Relaxed structures from a DFT study of an N dangling bond (backed by two Si) near the interface of Si2N2O on Si(001)

They can include metastable forms and reference structures, such as a clean host or a free molecule. Learned potentials proposed many of the starting structures, and made any amorphous part.

A reaction's end (H8N50O25Si161), relaxed in HSE06:
244
Lattice="11.5491 0 0 0 11.5491 0 -0.0578 0.2343 28.0609" pbc="T T T"
O 7.344 7.486 0.094
N 11.327 0.226 0.164
N 3.505 3.325 0.368
Si 9.504 3.909 0.726
Si 6.545 11.496 0.674
Si 1.379 0.33 0.891
Si 5.1 3.691 0.939
Si 5.883 7.633 0.858
Si 1.361 7.76 0.908
Si 9.704 0.1 0.978
Si 10.476 7.804 1.011
Si 2.08 4.016 1.141
Si 1.892 9.803 2.039
Si 5.82 1.807 2.122
Si 9.624 5.864 2.092
Si 5.961 9.649 2.093
Si 5.584 5.713 2.189
Si 9.532 2.059 2.253
Si 9.757 9.679 2.255
Si 1.674 2.081 2.413
Si 1.922 5.976 2.366
Si 3.896 9.758 3.375
Si 3.808 1.913 3.488
Si 7.643 5.813 3.451
Si 7.633 1.99 3.598
Si 11.476 5.773 3.603
Si 7.784 9.618 3.568
Si 0.092 9.746 3.619
Si 11.363 2.041 3.746
Si 3.826 5.929 3.693
Si 3.828 0.042 4.887
Si 3.834 3.879 4.868
Si 7.673 3.938 4.902
Si 7.682 7.704 4.913
Si 11.533 7.764 4.918
Si 3.865 7.899 4.914
Si 7.7 11.579 4.912
Si 11.514 0.074 5.015
Si 11.478 3.945 5.053
Si 1.927 0.071 6.298
Si 5.758 0.06 6.256
Si 1.931 3.893 6.272
Si 5.743 3.936 6.25
Si 9.543 3.936 6.34
Si 9.604 7.749 6.298
Si 1.924 7.786 6.272
Si 5.768 7.802 6.299
Si 9.579 11.594 6.336
Si 5.761 2.008 7.61
Si 1.94 5.827 7.611
Si 5.735 5.841 7.637
Si 1.923 1.996 7.653
Si 9.581 1.994 7.667
Si 9.587 5.841 7.692
Si 1.899 9.698 7.657
Si 5.762 9.723 7.664
Si 9.577 9.675 7.685
Si -0.019 2 8.996
Si 3.848 2.023 8.995
Si 7.656 2.006 9.015
Si 0.012 5.8 8.982
Si 3.823 5.818 9.014
Si 7.649 5.833 9.028
Si -0.019 9.69 9.021
Si 3.829 9.715 9.02
Si 7.658 9.721 9.055
Si 0.006 7.722 10.322
Si 3.825 7.755 10.331
Si -0.017 0.093 10.363
Si 3.837 0.126 10.366
Si 7.66 0.118 10.408
Si -0.005 3.899 10.398
Si 3.817 3.905 10.417
Si 7.661 3.902 10.414
Si 7.644 7.764 10.359
Si 9.614 7.728 11.635
Si 9.614 0.106 11.727
Si 1.913 0.164 11.722
Si 5.72 7.728 11.708
Si 1.918 7.758 11.694
Si 5.727 0.129 11.773
Si 1.894 3.898 11.816
Si 5.734 3.882 11.792
Si 9.613 3.893 11.763
Si 9.627 9.655 12.947
Si 1.907 9.742 12.953
Si 5.695 9.678 12.987
Si 5.745 5.819 13.113
Si 1.922 5.872 13.115
Si 9.575 5.86 13.058
Si 9.657 1.981 13.178
Si 1.888 1.995 13.261
Si 5.719 2.011 13.255
Si 7.669 9.545 14.203
Si 3.773 9.697 14.34
Si 0.002 9.826 14.279
Si 11.493 5.993 14.39
Si 7.733 1.942 14.526
Si 3.851 5.802 14.509
Si 7.675 5.781 14.465
Si 3.788 1.984 14.707
Si 11.516 2.038 14.692
Si 7.658 11.368 15.592
Si 3.774 7.804 15.721
Si 7.599 7.755 15.73
Si -0.022 8 15.668
Si -0.001 4.19 15.849
Si 7.815 3.895 15.898
Si 3.795 11.438 15.91
Si 11.439 11.491 15.943
Si 3.806 4.002 16.082
Si 9.554 8.229 16.909
Si 5.846 10.688 16.895
Si 1.852 7.865 17.085
Si 5.652 8.174 17.058
Si 5.895 3.666 17.228
Si 9.364 11.121 17.165
Si 9.728 4.431 17.31
Si 1.797 4.642 17.326
Si 1.829 11.101 17.264
O 9.288 1.003 18.006
N 1.687 6.302 18.028
N 1.906 9.444 17.983
N 9.104 9.594 18.048
N 6.086 2.192 18.261
H 10.046 3.359 18.275
O 5.327 7.255 18.421
O 1.498 3.496 18.483
Si 9.77 6.59 18.46
N 1.94 0.656 18.609
N 6.305 4.685 18.624
Si 6.157 0.495 18.726
N 8.263 7.163 19.089
Si 1.732 2.205 19.421
Si 5.502 5.972 19.42
Si 8.849 1.457 19.487
Si 6.641 3.257 19.506
Si 8.305 8.856 19.474
N 11.023 7.044 19.64
N 4.862 11.213 19.604
Si 3.32 0.341 19.713
Si 1.117 6.554 19.681
Si 1.662 9.45 19.688
N 7.496 0.481 19.876
H 7.907 6.685 19.91
O 6.822 9.395 19.929
N 3.373 2.049 19.968
N 8.243 3.015 19.964
N 4.109 5.13 19.995
O 0.088 9.649 20.036
N 2.111 7.905 20.338
O 10.122 1.17 20.444
N 2.531 10.621 20.61
Si 4.118 3.413 20.659
Si 10.849 8.397 20.719
O 5.709 3.118 20.842
N 1.343 5.31 20.782
O 6.265 6.473 20.826
Si 5.519 10.015 20.75
N 0.808 2.489 20.934
N 9.233 8.797 20.937
Si 2.999 5.472 21.239
N 4.733 8.594 21.432
Si 7.494 0.338 21.591
Si 10.846 2.066 21.588
Si 8.435 3.259 21.678
O 10.044 3.491 21.782
Si 1.343 3.898 21.787
Si 3.082 8.131 21.802
N 3.059 3.879 21.875
N 6.027 11.139 21.992
H 7.695 4.431 22.123
Si 5.908 7.449 22.103
O -0.033 8.178 22.186
Si 2.424 10.774 22.284
N 8.71 10.978 22.34
N 8.042 1.767 22.485
N 3.069 6.582 22.509
Si 8.685 9.294 22.477
N 7.17 8.473 22.737
O 3.615 11.718 22.738
O 1.083 11.432 22.839
N 2.586 9.251 22.985
Si 5.134 0.323 23.227
N 10.754 1.419 23.208
Si 9.141 0.716 23.404
N 5.166 2.033 23.392
H 6.04 2.536 23.412
N 0.801 4.259 23.434
N 5.384 6.391 23.469
H 6.786 8.814 23.617
Si 11.091 8.069 23.745
Si 0.814 1.089 23.886
O 7.945 6.051 23.87
N 9.732 9.128 23.91
N 2.195 2.134 23.961
Si 3.776 5.976 23.988
N 10.525 6.496 23.951
Si 3.867 2.608 24.303
N 3.491 4.319 24.44
Si 11.313 5.097 24.424
Si 6.526 5.977 24.62
Si 2.183 9.349 24.64
Si 1.886 3.688 24.675
Si 9.204 5.938 24.833
N 0.871 8.206 24.843
N 5.411 11.358 24.823
H 1.751 10.682 24.938
N 8.528 11.576 24.905
N 9.872 4.354 25.026
H 5.198 10.421 25.134
O 6.546 4.488 25.256
Si 9.209 10.042 25.276
O 0.562 0.714 25.446
N 3.205 6.795 25.401
O 3.438 9.301 25.74
O 6.436 7.134 25.766
N 0.687 5.515 25.863
Si 1.51 6.977 25.868
N 4.125 2.079 25.97
Si 5.421 0.984 26.069
N 6.867 1.962 26.143
O 8.09 9.195 26.109
O 8.906 6.685 26.245
N 9.795 1.742 26.327
N 1.637 3.236 26.34
O 10.414 10.494 26.277
Si 8.26 0.986 26.37
Si 10.976 0.479 26.539
Si 9.764 3.435 26.454
Si 6.881 3.625 26.612
Si 7.699 7.715 26.601
Si 3.539 7.948 26.649
Si 2.943 2.431 27.15
Si 0.802 4.414 27.257
N 8.377 3.881 27.376
N 1.98 7.664 27.389
O 5.452 11.676 27.463
O 5.795 4.218 27.607
N 10.792 3.987 27.699
O 4.701 8.019 27.732
H 10.011 8.171 27.661
O 2.405 1.014 27.794
N 8.143 0.294 28.005

A reaction's end (H8N50O25Si161), relaxed in HSE06:
244
Lattice="11.5491 0 0 0 11.5491 0 -0.0578 0.2343 28.0609" pbc="T T T"
O 7.363 7.509 0.139
N 11.324 0.225 0.163
N 3.505 3.322 0.358
Si 9.503 3.91 0.724
Si 6.547 11.491 0.673
Si 1.373 0.333 0.89
Si 5.095 3.687 0.948
Si 5.882 7.63 0.877
Si 1.347 7.768 0.933
Si 9.704 0.1 0.979
Si 10.467 7.808 1.028
Si 2.081 4.015 1.136
Si 1.887 9.812 2.05
Si 5.814 1.801 2.123
Si 9.621 5.862 2.098
Si 5.954 9.651 2.101
Si 5.583 5.707 2.2
Si 9.529 2.06 2.252
Si 9.752 9.686 2.265
Si 1.672 2.083 2.411
Si 1.922 5.972 2.37
Si 3.892 9.762 3.382
Si 3.804 1.913 3.49
Si 7.642 5.809 3.458
Si 7.629 1.988 3.598
Si 11.475 5.771 3.606
Si 7.778 9.619 3.574
Si 0.088 9.752 3.627
Si 11.361 2.044 3.745
Si 3.823 5.93 3.699
Si 3.825 0.045 4.893
Si 3.833 3.879 4.871
Si 7.672 3.934 4.905
Si 7.681 7.704 4.916
Si 11.533 7.765 4.919
Si 3.863 7.901 4.918
Si 7.697 11.581 4.916
Si 11.511 0.08 5.019
Si 11.477 3.945 5.056
Si 1.924 0.073 6.302
Si 5.756 0.062 6.26
Si 1.93 3.893 6.274
Si 5.742 3.935 6.253
Si 9.542 3.935 6.343
Si 9.603 7.749 6.299
Si 1.923 7.787 6.275
Si 5.767 7.803 6.302
Si 9.577 11.596 6.339
Si 5.761 2.009 7.613
Si 1.941 5.827 7.612
Si 5.735 5.842 7.638
Si 1.923 1.998 7.657
Si 9.581 1.994 7.671
Si 9.587 5.841 7.692
Si 1.898 9.7 7.659
Si 5.762 9.725 7.666
Si 9.577 9.675 7.686
Si -0.019 2.001 8.999
Si 3.848 2.023 8.997
Si 7.657 2.007 9.017
Si 0.013 5.8 8.981
Si 3.824 5.818 9.014
Si 7.65 5.834 9.028
Si -0.019 9.691 9.022
Si 3.829 9.717 9.021
Si 7.659 9.722 9.055
Si 0.008 7.721 10.319
Si 3.827 7.756 10.331
Si -0.016 0.094 10.364
Si 3.838 0.127 10.368
Si 7.662 0.118 10.41
Si -0.003 3.9 10.398
Si 3.819 3.906 10.417
Si 7.664 3.903 10.414
Si 7.646 7.765 10.359
Si 9.618 7.727 11.632
Si 9.617 0.106 11.728
Si 1.914 0.164 11.723
Si 5.722 7.728 11.707
Si 1.92 7.758 11.692
Si 5.729 0.129 11.774
Si 1.897 3.899 11.814
Si 5.736 3.884 11.79
Si 9.616 3.895 11.763
Si 9.632 9.653 12.944
Si 1.911 9.74 12.951
Si 5.698 9.678 12.988
Si 5.75 5.818 13.111
Si 1.925 5.872 13.113
Si 9.58 5.862 13.057
Si 9.662 1.983 13.176
Si 1.891 1.997 13.26
Si 5.723 2.014 13.253
Si 7.675 9.544 14.199
Si 3.776 9.695 14.339
Si 0.006 9.823 14.277
Si 11.498 5.993 14.389
Si 7.737 1.947 14.521
Si 3.855 5.801 14.505
Si 7.679 5.784 14.462
Si -0.028 2.041 14.691
Si 3.791 1.985 14.704
Si 7.669 11.372 15.58
Si 3.782 7.8 15.719
Si 7.603 7.755 15.729
Si -0.018 7.997 15.668
Si 7.823 3.9 15.895
Si -0.001 4.193 15.851
Si 3.804 11.44 15.906
Si 11.449 11.491 15.936
Si 3.807 4.002 16.078
Si 9.558 8.23 16.907
Si 5.858 10.69 16.882
Si 1.86 7.86 17.082
Si 5.658 8.175 17.059
Si 5.9 3.669 17.216
Si 9.375 11.13 17.152
Si 9.731 4.443 17.317
Si 1.799 4.641 17.328
Si 1.838 11.097 17.259
O 9.298 1.013 17.993
N 1.687 6.3 18.029
N 1.933 9.438 17.977
N 9.118 9.604 18.028
N 6.094 2.199 18.248
H 10.054 3.366 18.274
O 5.326 7.253 18.42
O 1.496 3.492 18.483
Si 9.77 6.606 18.476
N 1.938 0.648 18.609
N 6.306 4.688 18.612
Si 6.172 0.503 18.706
N 8.268 7.183 19.111
Si 1.73 2.198 19.419
Si 5.485 5.959 19.406
Si 8.856 1.466 19.474
Si 6.646 3.262 19.496
Si 8.328 8.887 19.474
N 11.031 7.069 19.642
N 4.87 11.228 19.569
Si 3.328 0.341 19.7
Si 1.115 6.56 19.682
Si 1.7 9.446 19.682
N 7.505 0.493 19.862
H 7.916 6.712 19.938
O 6.823 9.421 19.865
N 3.371 2.045 19.961
N 8.249 3.024 19.957
N 4.085 5.113 19.96
O 0.134 9.667 20.026
N 2.135 7.894 20.336
O 10.127 1.175 20.433
Si 4.116 3.408 20.644
N 2.567 10.616 20.61
Si 10.862 8.441 20.713
Si 5.535 10.04 20.712
O 5.708 3.129 20.831
N 1.336 5.317 20.788
O 6.212 6.415 20.844
N 0.811 2.486 20.935
N 9.271 8.888 20.91
Si 2.999 5.464 21.219
N 4.748 8.612 21.369
Si 7.505 0.343 21.581
Si 10.847 2.061 21.585
Si 8.443 3.264 21.671
O 10.053 3.491 21.782
Si 1.34 3.899 21.781
Si 3.121 8.124 21.783
N 3.059 3.876 21.865
Si 6.038 7.587 21.986
N 6.024 11.162 21.952
H 7.709 4.443 22.112
O -0.021 8.197 22.18
Si 2.448 10.759 22.284
N 8.699 10.982 22.346
N 8.046 1.778 22.48
N 3.119 6.563 22.499
Si 8.629 9.279 22.48
N 7.211 8.452 22.674
O 1.092 11.401 22.833
O 3.619 11.711 22.767
N 2.625 9.231 22.981
Si 5.155 0.317 23.21
N 10.758 1.407 23.201
Si 9.133 0.71 23.399
N 5.159 2.031 23.373
H 6.043 2.515 23.445
N 0.809 4.269 23.438
N 5.348 6.593 23.649
Si 11.084 8.093 23.734
Si 0.806 1.059 23.875
N 2.186 2.114 23.949
O 7.923 6.02 23.905
N 10.527 6.507 23.939
N 9.732 9.138 23.91
Si 3.686 5.946 24.023
H 5.248 7.502 24.119
Si 3.859 2.572 24.29
N 3.491 4.293 24.432
Si 11.316 5.11 24.425
Si 2.206 9.345 24.633
Si 1.877 3.656 24.661
Si 6.556 5.967 24.72
Si 9.217 5.955 24.834
N 0.872 8.223 24.837
N 5.467 11.369 24.801
H 1.81 10.69 24.928
N 8.528 11.582 24.91
N 9.877 4.364 25.024
H 5.59 10.402 25.055
O 6.494 4.457 25.258
Si 9.199 10.039 25.267
O 0.56 0.697 25.44
N 3.167 6.777 25.429
O 3.456 9.268 25.738
N 0.656 5.539 25.882
Si 1.47 7.003 25.889
O 6.456 7.095 25.874
N 4.12 2.052 25.958
Si 5.428 0.966 26.066
O 8.089 9.209 26.138
N 6.865 1.957 26.162
O 8.931 6.704 26.249
N 9.798 1.747 26.329
N 1.636 3.245 26.33
O 10.401 10.494 26.282
Si 8.265 0.984 26.372
Si 9.766 3.439 26.449
Si 10.972 0.472 26.535
Si 6.876 3.609 26.629
Si 7.736 7.734 26.65
Si 3.516 7.941 26.679
Si 2.941 2.426 27.141
Si 0.798 4.42 27.255
N 8.377 3.894 27.366
N 1.955 7.683 27.406
O 5.459 11.656 27.457
O 5.799 4.221 27.621
N 10.792 3.984 27.701
H 10.012 8.181 27.674
O 2.396 1.015 27.788
O 4.69 7.991 27.751
N 8.145 0.295 28.009
